Relaxed structures from a DFT study of an As dangling bond (backed by one As, one Ga and one In) near the interface of Al2O3 on As-terminated In0.5Ga0.5As(001)

They can include metastable forms and reference structures, such as a clean host or a free molecule. Learned potentials proposed many of the starting structures, and made any amorphous part.

A reaction's end (Al58As56Ga24H5In24O81, net moment 1 μB), relaxed in r2SCAN:
248
Lattice="11.849 0 0 0 11.7451 0 -0.5169 -0.4714 31.2563" pbc="T T T"
As 7.896 2.032 0.222
As 4.118 4.702 0.201
As 8.152 7.766 0.246
As 9.618 9.781 0.225
As 1.606 1.306 0.414
As 10.626 4.845 0.405
H 5.23 5.726 0.39
As 0.632 6.544 0.511
As 3.499 9.341 0.631
In 5.837 8.673 1.534
In 5.756 2.92 1.651
Ga 8.629 11.524 1.721
In 11.699 2.876 1.76
In 11.489 8.73 1.77
Ga 2.809 11.399 1.754
Ga 2.602 5.745 1.877
Ga 8.982 5.961 1.861
As 4.176 1.328 3.088
As 10.049 1.316 3.115
As 7.382 4.418 3.109
As 4.186 7.19 3.172
As 7.249 10.132 3.233
As 1.335 10.101 3.258
As 1.456 4.172 3.363
As 10.139 7.308 3.5
Ga 8.69 2.839 4.57
Ga 2.8 8.643 4.647
Ga 2.858 2.723 4.72
In 5.718 5.722 4.693
In 5.708 11.645 4.685
In 11.609 11.615 4.688
In 11.717 5.699 4.8
Ga 8.645 8.732 4.775
As 7.354 1.37 6.101
As 4.114 10.152 6.138
As 1.423 1.295 6.15
As 4.182 4.212 6.184
As 10.028 4.24 6.153
As 1.468 7.214 6.184
As 7.283 7.22 6.181
As 10.041 10.174 6.206
Ga 8.691 -0.088 7.618
In 11.671 2.789 7.605
Ga 2.8 5.711 7.613
Ga 8.672 5.747 7.611
In 5.709 8.704 7.648
In 11.667 8.67 7.636
Ga 2.766 11.582 7.639
In 5.778 2.772 7.662
As 4.15 1.301 9.107
As 10.07 1.336 9.083
As 1.411 4.274 9.073
As 7.335 4.292 9.114
As 4.134 7.179 9.084
As 10.043 7.201 9.091
As 1.413 10.13 9.12
As 7.333 10.184 9.088
Ga 2.782 2.805 10.532
Ga 8.726 2.819 10.532
In 5.759 -0.135 10.616
In 11.658 -0.13 10.566
In 5.705 5.737 10.591
In 11.626 5.705 10.553
Ga 2.769 8.617 10.556
Ga 8.691 8.708 10.557
As 1.391 1.387 11.999
As 7.369 1.407 12.028
As 1.363 7.168 12.014
As 7.307 7.23 12.016
As 4.181 10.048 12.001
As 10.075 10.162 12.048
As 4.123 4.239 12.063
As 10.078 4.208 12.057
Ga 2.793 -0.157 13.308
Ga 8.659 5.713 13.41
Ga 8.761 -0.02 13.486
Ga 2.672 5.669 13.488
In -0.191 8.655 13.515
In -0.164 2.791 13.61
In 5.795 2.842 13.563
In 5.752 8.64 13.608
As 4.139 1.245 14.793
As 1.426 10.252 14.822
As 4.005 7.111 14.939
As 9.969 7.14 14.879
As 7.415 10.274 14.896
As 10.127 1.338 15.148
As 1.389 4.248 15.148
As 7.319 4.421 15.06
Ga 8.783 8.782 16.32
Ga 2.848 8.859 16.275
In 5.626 -0.202 16.374
Ga 2.782 2.519 16.413
Ga 8.698 2.928 16.467
In 11.524 5.784 16.488
In -0.091 -0.233 16.623
In 5.519 5.718 16.584
As 0.755 7.973 17.505
As 6.582 7.975 17.509
H 8.424 0.325 17.736
As 2.119 0.584 17.79
As 7.319 1.365 17.768
As 4.56 3.509 17.76
As 10.641 9.463 17.934
As 4.666 9.602 17.866
As 9.979 4.508 18.241
H 1.081 7.684 18.957
Al 2.999 3.966 19.43
O 9.605 -0.24 19.742
O 1.397 4.676 19.74
O 6.872 5.903 19.817
Al -0.175 3.756 19.858
Al 6.914 7.853 19.902
O -0.005 1.969 19.966
Al 8.626 5.714 19.964
Al 1.573 1.07 20.083
Al 7.469 1.753 20.195
O 6.937 9.626 20.183
O 4.521 0.374 20.302
O 8.769 7.49 20.39
Al 10.404 1.051 20.502
O 9.139 2.337 20.523
O 3.814 5.18 20.546
Al 8.33 10.676 20.52
O 2.74 2.517 20.648
Al 5.622 10.836 20.611
Al 4.501 1.988 20.742
O 6.104 2.812 20.7
Al 5.469 5.758 20.869
O 7.125 0.176 20.951
Al 2.121 5.859 21.026
O 5.449 7.526 21.078
O 1.146 -0.105 21.285
O 2.625 7.537 21.391
O 11.141 3.882 21.583
O 8.733 4.963 21.593
O 0.377 6.404 21.588
Al 9.845 8.249 21.647
O -0.309 8.91 21.833
O 9.126 9.872 21.879
Al 9.337 3.333 22.015
Al 4.135 8.332 21.995
O 4.723 10.049 21.998
O 10.507 0.731 22.28
O 6.234 5.141 22.398
Al 1.075 7.867 22.377
Al 0.651 10.415 22.368
O 4.414 2.669 22.485
Al 6.18 3.34 22.455
O 1.988 4.786 22.487
O 7.795 2.555 22.639
Al 0.186 5.002 22.623
Al 2.711 3.216 22.718
Al 7.922 5.905 22.911
O 9.287 7.166 22.975
O 1.932 9.408 23.028
Al 9.74 10.84 23.226
Al 11.416 1.85 23.326
O 1.236 2.446 23.282
Al 4.782 10.983 23.565
O 5.886 0.749 23.735
O 10.103 3.003 23.672
O 4.098 7.723 23.699
O 11.416 10.716 23.831
O 8.466 0.013 24.002
Al 7.474 1.475 24.002
O 3.525 0.519 24.105
O 1.224 7.309 24.076
O 7.092 7.064 24.218
O 6.112 3.158 24.302
O 11.438 5.179 24.307
O 6.121 10.003 24.347
Al 4.631 1.948 24.414
O 8.31 4.856 24.373
O 9.058 9.434 24.526
O 3.218 3.305 24.597
Al 8.819 7.71 24.616
Al 2.581 8.562 24.552
Al 5.393 7.187 24.762
O 3.752 9.972 24.84
Al 9.956 4.301 24.9
Al 7.703 10.434 24.944
O -0.005 1.388 24.989
Al 6.676 4.633 25.098
Al 1.531 2.397 25.189
O 5.109 5.484 25.248
Al 0.793 6.106 25.315
Al -0.125 -0.287 25.403
Al 3.02 -0.293 25.67
O 7.899 1.663 25.792
Al 3.593 4.625 25.787
O 2.457 5.899 25.924
O 9.599 6.945 25.932
Al 5.313 9.842 25.974
O 1.349 10.762 26.009
O 4.939 1.973 26.239
O 0.967 3.682 26.22
O 2.464 1.312 26.267
O 5.311 8.084 26.295
O 2.233 8.43 26.314
O 9.856 3.451 26.446
O 10.342 0.052 26.489
Al 9.517 1.662 26.61
O 7.095 10.23 26.576
Al 6.554 2.33 26.739
O 6.816 4.094 26.744
O 0.284 6.728 26.903
O 4.419 11.113 26.86
Al 10.549 7.56 27.26
O 11.156 9.258 27.272
Al 1.139 9.518 27.345
O 3.514 3.862 27.428
Al 3.516 2.047 27.508
Al 2.132 6.96 27.472
Al 1.09 3.662 27.954
Al 5.194 7.604 28.027
Al 10.613 10.821 28
O 3.826 6.514 28.236
O 8.458 8.413 28.249
Al 7.699 9.969 28.236
Al 9.684 3.7 28.303
Al 6.75 4.846 28.343
O 9.363 1.928 28.377
O 6.878 1.989 28.396
O 6.581 6.581 28.41
O 0.407 11.15 28.516
O 1.852 2.14 28.583
O 9.012 11.111 28.649
Al 4.756 11.208 28.622
O 11.348 4.089 28.688
O 1.674 5.29 28.684
O 1.774 8.43 28.665
O 8.457 4.905 28.757
O 10.344 6.732 28.841
O 4.694 9.142 28.761
O 4.441 1.329 28.885
Al 3.62 4.878 28.967
O 6.538 11.128 28.988
Al 8.444 6.853 29.092
O 2.971 11.021 29.146
Al 7.957 0.77 29.187
O 5.418 4.084 29.203
Al 1.604 0.477 29.296
Al -0.087 5.717 29.364
Al 3.065 9.264 29.575
Al 5.674 2.34 29.69
H 10.018 -0.101 30.841
H 10.523 0.454 30.837

A reaction's end (Al58As56Ga24H5In24O81, net moment 1 μB), relaxed in r2SCAN:
248
Lattice="11.849 0 0 0 11.7451 0 -0.5169 -0.4714 31.2563" pbc="T T T"
H 0.254 0.074 0.208
As 7.957 2.122 0.213
As 4.126 4.695 0.201
As 7.826 7.301 0.193
As 9.719 9.958 0.335
As 1.35 1.107 0.363
As 10.66 4.857 0.4
H 5.268 5.69 0.374
As 0.657 6.562 0.52
As 3.516 9.356 0.629
In 5.852 8.648 1.513
Ga 8.709 0.001 1.692
In 5.752 2.91 1.66
In 11.72 2.897 1.753
Ga 8.912 5.837 1.841
In 11.514 8.721 1.804
Ga 2.806 11.399 1.759
Ga 2.632 5.762 1.885
As 4.17 1.312 3.074
As 7.332 10.176 3.114
As 10.098 1.399 3.191
As 7.37 4.352 3.168
As 4.207 7.206 3.181
As 1.357 10.093 3.281
As 1.477 4.184 3.351
As 10.077 7.275 3.432
Ga 8.693 2.838 4.647
In 5.749 11.616 4.619
Ga 2.868 2.726 4.714
In 5.719 5.725 4.704
Ga 2.816 8.644 4.665
Ga 8.65 8.753 4.725
In 11.633 11.612 4.701
In 11.702 5.715 4.757
As 7.344 1.338 6.11
As 4.15 10.16 6.122
As 1.44 1.303 6.154
As 4.186 4.21 6.187
As 10.045 4.268 6.169
As 1.46 7.205 6.17
As 7.297 7.241 6.16
As 10.044 10.167 6.192
Ga 8.693 -0.105 7.618
In 11.68 2.795 7.607
Ga 2.793 5.706 7.607
Ga 8.68 5.771 7.61
In 5.72 8.703 7.644
In 11.673 8.668 7.627
Ga 2.792 11.586 7.628
In 5.781 2.765 7.661
As 4.157 1.302 9.114
As 10.074 1.333 9.072
As 1.417 4.273 9.08
As 7.342 4.296 9.101
As 4.135 7.179 9.071
As 10.051 7.212 9.097
As 1.425 10.133 9.102
As 7.339 10.176 9.094
Ga 2.786 2.804 10.536
Ga 8.731 2.82 10.522
Ga 2.773 8.617 10.546
In 5.766 -0.138 10.618
In 11.667 -0.131 10.553
In 5.706 5.735 10.579
In 11.628 5.705 10.554
Ga 8.696 8.709 10.566
As 1.392 1.383 11.998
As 7.375 1.409 12.025
As 1.368 7.17 12.01
As 7.308 7.225 12.012
As 4.183 10.046 11.998
As 10.084 10.166 12.046
As 4.128 4.24 12.062
As 10.079 4.206 12.054
Ga 2.795 -0.16 13.307
Ga 8.659 5.709 13.407
Ga 8.767 -0.019 13.484
Ga 2.675 5.669 13.486
In -0.186 8.654 13.513
In -0.164 2.787 13.608
In 5.797 2.84 13.561
In 5.753 8.636 13.604
As 4.14 1.244 14.791
As 1.429 10.25 14.822
As 4.007 7.109 14.939
As 9.97 7.139 14.875
As 7.418 10.271 14.89
As 1.39 4.247 15.145
As 7.319 4.418 15.06
As 10.128 1.337 15.15
Ga 8.786 8.781 16.316
Ga 2.85 8.855 16.276
In 5.627 -0.206 16.369
Ga 2.782 2.518 16.411
Ga 8.697 2.926 16.467
In 11.524 5.782 16.485
In -0.09 -0.237 16.622
In 5.52 5.716 16.584
As 0.755 7.97 17.504
As 6.584 7.973 17.509
H 8.422 0.322 17.736
As 2.12 0.582 17.791
As 7.317 1.361 17.765
As 4.557 3.507 17.762
As 10.642 9.459 17.933
As 4.667 9.6 17.866
As 9.976 4.508 18.239
H 1.081 7.679 18.956
Al 2.994 3.961 19.431
O 9.599 -0.248 19.743
O 1.392 4.671 19.74
O 6.866 5.899 19.818
Al -0.18 3.749 19.854
Al 6.908 7.849 19.904
O -0.012 1.962 19.965
Al 8.622 5.711 19.964
Al 1.566 1.063 20.083
Al 7.46 1.748 20.191
O 6.93 9.62 20.188
O 4.512 0.367 20.31
O 8.763 7.485 20.397
Al 10.397 1.044 20.5
O 9.131 2.331 20.519
Al 8.323 10.67 20.522
O 3.807 5.174 20.55
Al 5.616 10.831 20.617
Al 4.493 1.983 20.745
O 2.731 2.511 20.654
O 6.096 2.806 20.7
Al 5.463 5.753 20.869
O 7.119 0.172 20.951
Al 2.114 5.854 21.027
O 5.442 7.521 21.078
O 1.139 -0.112 21.287
O 2.619 7.532 21.394
O 11.133 3.877 21.579
O 8.73 4.961 21.594
O 0.37 6.402 21.585
Al 9.838 8.244 21.654
O -0.316 8.903 21.839
O 9.117 9.866 21.884
Al 9.329 3.328 22.009
Al 4.13 8.326 21.997
O 4.721 10.043 22.007
O 10.497 0.725 22.279
O 6.23 5.137 22.398
Al 1.069 7.861 22.382
Al 0.642 10.41 22.371
O 4.406 2.667 22.486
Al 6.173 3.335 22.454
O 1.974 4.776 22.487
O 7.789 2.552 22.637
Al 0.172 5 22.617
Al 2.699 3.206 22.714
Al 7.918 5.904 22.911
O 9.283 7.165 22.986
O 1.92 9.402 23.035
Al 9.726 10.833 23.231
Al 11.407 1.839 23.328
O 1.229 2.43 23.287
Al 4.778 10.981 23.573
O 5.876 0.751 23.729
O 10.096 2.994 23.663
O 4.091 7.72 23.701
O 11.406 10.718 23.831
O 8.458 0.012 24.01
Al 7.464 1.472 24
O 3.518 0.517 24.11
O 1.225 7.291 24.077
O 7.082 7.062 24.217
O 6.107 3.154 24.302
O 11.427 5.174 24.303
Al 4.622 1.948 24.413
O 8.307 4.855 24.372
O 6.119 10.017 24.37
O 9.047 9.435 24.534
O 3.21 3.302 24.597
Al 8.803 7.712 24.625
Al 2.573 8.557 24.557
Al 5.383 7.181 24.764
O 3.744 9.969 24.846
Al 9.95 4.286 24.889
O -0.026 1.393 25.002
Al 7.701 10.44 24.973
Al 6.673 4.63 25.096
Al 1.522 2.397 25.19
O 5.106 5.477 25.248
Al 0.806 6.074 25.311
Al -0.137 -0.287 25.403
Al 3.009 -0.294 25.67
O 7.887 1.652 25.795
Al 3.594 4.617 25.789
O 2.47 5.902 25.928
O 9.556 6.964 25.966
Al 5.302 9.843 25.987
O 1.339 10.758 25.997
O 4.927 1.976 26.242
O 0.966 3.698 26.212
O 2.45 1.311 26.273
O 5.294 8.085 26.289
O 2.215 8.43 26.316
O 9.855 3.44 26.434
O 10.317 0.031 26.481
Al 9.511 1.652 26.599
O 7.09 10.22 26.607
Al 6.545 2.326 26.74
O 6.816 4.083 26.736
O 0.286 6.702 26.892
O 4.41 11.123 26.864
Al 10.576 7.528 27.255
O 11.137 9.235 27.276
Al 1.123 9.524 27.347
O 3.492 3.859 27.434
Al 3.506 2.045 27.513
Al 2.13 6.962 27.474
Al 1.095 3.67 27.952
Al 5.195 7.604 28.018
Al 10.586 10.8 27.992
O 3.821 6.521 28.243
Al 9.686 3.697 28.285
Al 6.751 4.84 28.331
O 6.587 6.572 28.336
Al 7.66 9.992 28.287
O 9.363 1.927 28.365
O 6.872 2.004 28.401
O 8.395 8.448 28.411
O 0.396 11.13 28.473
O 1.836 2.135 28.591
Al 4.742 11.223 28.629
O 11.346 4.09 28.675
O 8.459 4.893 28.741
O 1.669 5.293 28.693
O 1.766 8.434 28.665
O 9.002 11.124 28.675
O 10.333 6.734 28.846
O 4.694 9.149 28.752
O 4.432 1.34 28.896
Al 3.617 4.884 28.971
O 6.517 11.166 29.018
Al 8.422 6.834 29.11
O 2.955 11.028 29.143
Al 7.966 0.8 29.194
O 5.407 4.093 29.188
Al 1.57 0.466 29.276
Al -0.101 5.708 29.383
Al 3.063 9.265 29.571
Al 5.665 2.359 29.691
H 10.214 10.208 30.704

A reaction's end (Al58As56Ga24H5In24O81, net moment 1 μB), relaxed in r2SCAN:
248
Lattice="11.849 0 0 0 11.7451 0 -0.5169 -0.4714 31.2563" pbc="T T T"
As 7.904 2.046 0.241
As 4.091 4.698 0.197
As 8.091 7.764 0.249
As 9.536 9.788 0.269
As 1.397 1.177 0.367
As 10.568 4.834 0.396
H 5.199 5.719 0.42
As 0.576 6.532 0.525
As 3.458 9.33 0.618
In 5.779 8.66 1.551
In 11.597 2.829 1.721
In 5.713 2.901 1.651
Ga 2.727 11.379 1.732
Ga 8.564 11.527 1.747
In 11.403 8.704 1.808
Ga 2.546 5.718 1.871
Ga 8.919 5.946 1.855
As 4.107 1.304 3.061
As 9.987 1.298 3.142
As 7.329 4.399 3.114
As 4.125 7.165 3.173
As 7.187 10.118 3.247
As 1.389 4.12 3.324
As 1.28 10.075 3.257
As 10.065 7.268 3.52
Ga 8.629 2.824 4.585
Ga 2.743 8.62 4.648
Ga 2.799 2.7 4.703
In 5.661 5.703 4.694
In 5.632 11.629 4.68
In 11.563 11.592 4.694
In 11.671 5.655 4.784
Ga 8.584 8.715 4.785
As 7.288 1.348 6.1
As 4.055 10.131 6.141
As 1.375 1.277 6.15
As 4.123 4.189 6.175
As 9.978 4.22 6.158
As 1.41 7.183 6.175
As 7.225 7.201 6.186
As 9.989 10.154 6.209
Ga 8.637 -0.105 7.615
In 11.625 2.771 7.607
Ga 2.749 5.691 7.608
Ga 8.623 5.732 7.613
In 11.618 8.647 7.632
Ga 2.714 11.564 7.642
In 5.722 2.757 7.661
In 5.656 8.691 7.651
As 4.102 1.284 9.108
As 10.021 1.318 9.08
As 1.366 4.257 9.074
As 7.286 4.276 9.112
As 4.084 7.161 9.081
As 9.996 7.185 9.092
As 1.363 10.11 9.118
As 7.285 10.168 9.088
Ga 2.74 2.792 10.533
Ga 8.683 2.806 10.529
In 5.716 -0.146 10.617
In 11.614 -0.144 10.563
In 5.661 5.726 10.588
In 11.585 5.693 10.554
Ga 2.725 8.602 10.555
Ga 8.647 8.695 10.558
As 1.35 1.373 11.997
As 7.331 1.395 12.027
As 1.323 7.155 12.016
As 7.266 7.217 12.015
As 4.14 10.035 11.999
As 10.033 10.15 12.047
As 4.085 4.226 12.062
As 10.038 4.194 12.055
Ga 2.758 -0.166 13.309
Ga 8.624 5.702 13.406
Ga 8.726 -0.028 13.485
Ga 2.638 5.659 13.489
In 11.623 8.649 13.514
In -0.198 2.782 13.609
In 5.762 2.835 13.563
In 5.715 8.633 13.608
As 4.109 1.237 14.791
As 1.391 10.244 14.822
As 3.972 7.102 14.94
As 9.934 7.132 14.874
As 7.38 10.268 14.894
As 10.097 1.329 15.148
As 1.359 4.239 15.147
As 7.29 4.413 15.06
Ga 8.75 8.774 16.313
Ga 2.82 8.854 16.274
In 5.596 -0.206 16.379
Ga 2.757 2.514 16.414
Ga 8.673 2.921 16.466
In 11.497 5.783 16.482
In -0.119 -0.237 16.627
In 5.494 5.716 16.583
As 0.723 7.971 17.504
As 6.554 7.973 17.509
H 8.403 0.318 17.737
As 2.099 0.577 17.789
As 7.3 1.359 17.774
As 4.544 3.505 17.754
As 10.607 9.457 17.927
As 4.635 9.596 17.866
As 9.969 4.512 18.245
H 1.043 7.675 18.956
Al 3.001 3.979 19.433
O 9.617 -0.215 19.741
O 1.401 4.694 19.743
O 6.874 5.918 19.818
Al -0.173 3.779 19.861
Al 6.917 7.871 19.899
O -0.001 1.994 19.967
Al 8.628 5.729 19.966
Al 1.573 1.089 20.079
Al 7.474 1.768 20.199
O 6.945 9.648 20.17
O 4.539 0.389 20.303
O 8.771 7.507 20.391
Al 10.41 1.076 20.504
O 9.142 2.359 20.527
O 3.82 5.194 20.545
Al 8.343 10.693 20.511
O 2.744 2.526 20.641
Al 5.642 10.859 20.627
Al 4.505 2.004 20.744
O 6.109 2.827 20.704
Al 5.473 5.777 20.871
O 7.143 0.192 20.964
Al 2.13 5.873 21.029
O 5.456 7.546 21.078
O 1.147 -0.083 21.284
O 2.636 7.552 21.39
O 11.147 3.901 21.59
O 8.738 4.982 21.597
O 0.388 6.421 21.592
Al 9.853 8.267 21.645
O -0.299 8.928 21.828
O 9.134 9.89 21.875
Al 9.343 3.354 22.02
Al 4.144 8.354 21.995
O 4.745 10.069 22.009
O 10.51 0.76 22.283
O 6.239 5.161 22.4
Al 1.086 7.888 22.371
Al 0.66 10.434 22.364
O 4.417 2.688 22.486
Al 6.186 3.358 22.457
O 1.996 4.8 22.491
O 7.803 2.578 22.645
Al 0.194 5.021 22.629
Al 2.717 3.233 22.737
Al 7.928 5.926 22.913
O 9.297 7.185 22.975
O 1.95 9.431 23.015
Al 9.747 10.863 23.219
Al 11.42 1.872 23.336
O 1.244 2.459 23.298
Al 4.804 11.006 23.575
O 5.899 0.775 23.735
O 10.111 3.03 23.68
O 4.109 7.745 23.699
O 11.423 10.738 23.822
O 8.483 0.036 24.01
Al 7.487 1.496 24.007
O 3.541 0.541 24.112
O 1.233 7.341 24.072
O 7.101 7.089 24.217
O 6.115 3.182 24.304
O -0.398 5.203 24.315
Al 4.645 1.97 24.422
O 8.316 4.88 24.378
O 6.146 10.036 24.365
Al 2.596 8.592 24.544
O 9.075 9.454 24.524
O 3.227 3.32 24.608
Al 8.83 7.73 24.616
Al 5.402 7.21 24.764
O 3.776 9.993 24.842
Al 9.964 4.329 24.909
O -0.008 1.405 25.001
Al 7.731 10.459 24.962
Al 6.681 4.653 25.102
Al 1.537 2.405 25.206
O 5.115 5.508 25.252
Al 0.796 6.151 25.315
Al -0.121 -0.275 25.399
Al 3.037 -0.275 25.67
O 7.911 1.686 25.797
Al 3.6 4.645 25.792
O 2.454 5.911 25.925
O 9.611 6.964 25.932
Al 5.338 9.865 25.986
O 1.367 10.768 25.966
O 4.956 1.989 26.247
O 0.975 3.68 26.243
O 2.476 1.321 26.285
O 5.328 8.107 26.298
O 2.251 8.444 26.301
O 10.337 0.059 26.484
O 9.865 3.476 26.454
Al 9.535 1.684 26.607
O 7.13 10.247 26.596
O 6.821 4.114 26.748
Al 6.57 2.349 26.752
O 0.293 6.759 26.907
O 4.436 11.13 26.869
Al 10.549 7.586 27.269
O 11.173 9.278 27.266
Al 1.157 9.541 27.32
O 3.53 3.883 27.434
Al 3.534 2.067 27.517
Al 2.147 6.981 27.468
Al 1.105 3.677 27.973
Al 5.211 7.626 28.028
Al 10.642 10.842 27.997
O 3.842 6.534 28.234
Al 9.698 3.717 28.312
Al 6.763 4.87 28.344
O 8.501 8.432 28.255
Al 7.742 9.991 28.259
O 9.387 1.941 28.377
O 6.908 2.02 28.41
O 6.602 6.607 28.402
O 0.457 11.183 28.439
O 1.88 2.163 28.609
O 1.812 8.464 28.644
Al 4.786 11.237 28.63
O 11.362 4.102 28.704
O 1.684 5.316 28.69
O 9.065 11.126 28.706
O 8.469 4.925 28.756
O 10.356 6.746 28.847
O 4.725 9.166 28.769
O 4.473 1.355 28.887
Al 3.634 4.9 28.972
O 6.573 11.156 28.993
Al 8.457 6.869 29.099
Al 7.987 0.792 29.204
O 5.433 4.114 29.214
O 3.005 11.054 29.173
Al 1.616 0.492 29.289
Al -0.077 5.734 29.369
Al 3.095 9.291 29.573
Al 5.698 2.369 29.7
H 0.245 9.116 30.209
H -0.437 9.326 30.429

A reaction's end (Al58As56Ga24H5In24O81, net moment 1 μB), relaxed in r2SCAN under constraints:
248
Lattice="11.849 0 0 0 11.7451 0 -0.5169 -0.4714 31.2563" pbc="T T T"
As 4.104 4.701 0.19
As 8.046 7.704 0.246
As 1.35 1.129 0.297
As 7.896 2.068 0.267
As 10.566 4.818 0.363
H 5.207 5.724 0.429
As 0.599 6.48 0.431
As 3.424 9.293 0.618
As 9.487 9.669 0.631
In 5.746 8.659 1.564
In 11.61 2.812 1.682
In 5.688 2.942 1.67
Ga 2.722 11.376 1.683
Ga 8.415 11.694 1.724
In 11.598 8.576 1.834
Ga 2.552 5.702 1.854
Ga 8.943 5.925 1.853
As 4.098 1.3 3.038
As 9.994 1.3 3.127
As 7.338 4.406 3.124
As 4.121 7.149 3.18
As 7.177 10.138 3.228
As 1.381 4.112 3.304
As 1.312 10.098 3.274
As 10.089 7.259 3.51
Ga 8.637 2.82 4.582
Ga 2.8 2.701 4.685
In 5.667 5.703 4.706
Ga 2.758 8.617 4.659
In 5.621 11.64 4.679
In 11.553 11.589 4.692
In 11.674 5.636 4.791
Ga 8.606 8.727 4.764
As 1.379 1.275 6.136
As 7.291 1.346 6.094
As 4.067 10.127 6.145
As 4.125 4.179 6.17
As 9.982 4.207 6.162
As 1.414 7.175 6.171
As 7.242 7.213 6.17
As 9.994 10.151 6.211
Ga 8.637 -0.107 7.616
In 11.634 2.761 7.611
Ga 2.755 5.685 7.607
Ga 8.63 5.732 7.607
In 11.626 8.638 7.633
Ga 2.718 11.563 7.638
In 5.726 2.753 7.661
In 5.672 8.688 7.654
As 4.107 1.278 9.106
As 10.027 1.311 9.079
As 1.373 4.252 9.073
As 7.292 4.275 9.105
As 4.094 7.155 9.075
As 10.002 7.178 9.091
As 1.369 10.106 9.113
As 7.293 10.166 9.092
Ga 2.747 2.786 10.534
Ga 8.689 2.803 10.528
In 11.62 -0.151 10.566
In 5.721 -0.15 10.621
In 5.668 5.721 10.591
In 11.59 5.686 10.556
Ga 2.734 8.597 10.552
Ga 8.655 8.69 10.561
As 1.358 1.366 11.996
As 7.338 1.391 12.027
As 1.333 7.148 12.013
As 7.274 7.21 12.015
As 4.147 10.027 11.998
As 10.042 10.142 12.048
As 4.094 4.217 12.062
As 10.045 4.186 12.054
Ga 2.766 -0.173 13.31
Ga 8.631 5.695 13.409
Ga 8.735 -0.034 13.488
Ga 2.646 5.65 13.49
In -0.216 8.64 13.517
In -0.19 2.774 13.612
In 5.77 2.827 13.57
In 5.723 8.626 13.611
As 4.117 1.227 14.795
As 1.4 10.238 14.822
As 3.981 7.093 14.939
As 9.945 7.122 14.874
As 7.389 10.26 14.894
As 10.107 1.32 15.15
As 1.369 4.229 15.148
As 7.299 4.405 15.062
Ga 2.829 8.846 16.273
Ga 8.759 8.764 16.314
In 5.609 -0.211 16.385
Ga 2.767 2.501 16.425
Ga 8.686 2.915 16.474
In 11.507 5.771 16.485
In -0.105 -0.245 16.635
In 5.501 5.707 16.588
As 0.737 7.959 17.502
As 6.567 7.96 17.511
H 8.419 0.309 17.733
As 2.112 0.56 17.801
As 7.314 1.35 17.777
As 4.554 3.496 17.756
As 10.619 9.446 17.926
As 4.646 9.584 17.862
As 9.985 4.496 18.244
H 1.059 7.667 18.954
Al 3.02 3.965 19.449
O 9.629 -0.234 19.735
O 1.42 4.68 19.749
O 6.891 5.907 19.822
Al -0.152 3.759 19.861
Al 6.932 7.858 19.906
O 0.019 1.973 19.972
Al 8.645 5.717 19.973
Al 1.59 1.066 20.103
Al 7.493 1.754 20.205
O 6.96 9.636 20.163
O 4.558 0.38 20.294
O 8.787 7.494 20.397
Al 10.429 1.051 20.506
O 9.163 2.34 20.521
Al 8.359 10.678 20.518
O 3.839 5.179 20.558
Al 5.657 10.846 20.621
O 2.764 2.508 20.652
O 6.13 2.814 20.705
Al 4.526 1.989 20.757
Al 5.493 5.765 20.883
O 7.157 0.178 20.962
Al 2.144 5.859 21.044
O 5.471 7.535 21.082
O 1.163 -0.101 21.312
O 2.649 7.536 21.402
O 11.158 3.901 21.575
O 8.762 4.966 21.598
O 0.404 6.407 21.606
Al 9.866 8.257 21.658
O -0.292 8.914 21.856
O 9.141 9.877 21.883
Al 9.373 3.333 22.014
Al 4.156 8.343 22
O 4.758 10.059 21.998
O 10.525 0.725 22.277
O 6.269 5.147 22.405
Al 1.095 7.871 22.395
Al 0.659 10.427 22.409
O 4.443 2.68 22.491
Al 6.215 3.345 22.46
O 2.005 4.773 22.498
O 7.83 2.566 22.645
Al 0.203 4.999 22.633
Al 2.731 3.206 22.751
Al 7.963 5.906 22.922
O 9.313 7.176 22.987
O 1.956 9.41 23.025
Al 9.751 10.838 23.243
O 1.251 2.432 23.311
Al 11.437 1.798 23.364
Al 4.835 10.999 23.563
O 5.934 0.769 23.743
O 10.143 2.987 23.664
O 4.124 7.737 23.701
O 11.416 10.739 23.859
O 8.504 0.042 24.024
Al 7.518 1.503 24.031
O 3.572 0.542 24.089
O 1.244 7.314 24.1
O 7.122 7.055 24.233
O 6.154 3.174 24.312
O -0.386 5.175 24.323
O 6.167 10.017 24.347
Al 4.674 1.961 24.417
O 8.36 4.858 24.384
O 9.061 9.454 24.526
O 3.254 3.311 24.603
Al 8.835 7.733 24.622
Al 2.605 8.597 24.551
Al 5.419 7.209 24.766
O 3.808 9.993 24.819
Al 9.994 4.259 24.903
O 0.004 1.372 25.034
Al 7.731 10.475 24.971
Al 6.715 4.661 25.098
Al 1.531 2.388 25.209
O 5.144 5.502 25.241
Al 0.845 6.077 25.33
Al -0.139 -0.316 25.492
Al 3.042 -0.276 25.632
O 7.938 1.671 25.834
Al 3.639 4.639 25.775
O 1.418 10.72 25.84
O 2.513 5.919 25.927
O 9.607 7.012 25.965
Al 5.331 9.872 25.972
O 4.982 1.975 26.241
O 1.014 3.715 26.22
O 2.49 1.318 26.272
O 5.352 8.112 26.296
O 2.301 8.444 26.307
O 9.897 3.435 26.457
O 10.376 0.04 26.605
O 7.081 10.3 26.59
Al 9.56 1.623 26.69
O 6.842 4.118 26.745
Al 6.591 2.354 26.754
O 0.343 6.688 26.946
O 4.4 11.116 26.876
Al 10.654 7.613 27.209
O 11.242 9.286 27.174
Al 1.204 9.592 27.296
O 3.581 3.887 27.416
Al 3.552 2.078 27.484
Al 2.218 7.011 27.455
Al 1.127 3.693 27.96
Al 5.255 7.645 28.028
O 3.887 6.548 28.236
O 0.642 11.202 28.237
Al 9.722 3.755 28.291
Al 6.788 4.863 28.342
Al 7.676 10.101 28.253
Al 10.709 10.722 28.272
O 9.384 2.01 28.442
O 6.899 2.081 28.435
O 6.63 6.599 28.385
O 8.362 8.539 28.4
O 1.896 2.187 28.592
O 1.828 8.467 28.636
O 8.975 11.238 28.63
Al 4.768 11.251 28.634
O -0.466 4.174 28.657
O 8.498 4.961 28.742
O 1.747 5.309 28.684
O 10.35 6.831 28.798
O 4.738 9.162 28.782
O 4.453 1.382 28.874
Al 3.658 4.912 28.947
Al 8.453 6.91 29.038
O 6.515 11.225 29.033
Al 1.663 0.49 29.23
Al 7.996 0.866 29.206
O 5.446 4.144 29.233
Al -0.034 5.829 29.224
O 3.059 11.059 29.264
Al 3.103 9.281 29.577
Al 5.659 2.389 29.693
H 10.878 10.057 29.743
H 9.475 9.45 30.485
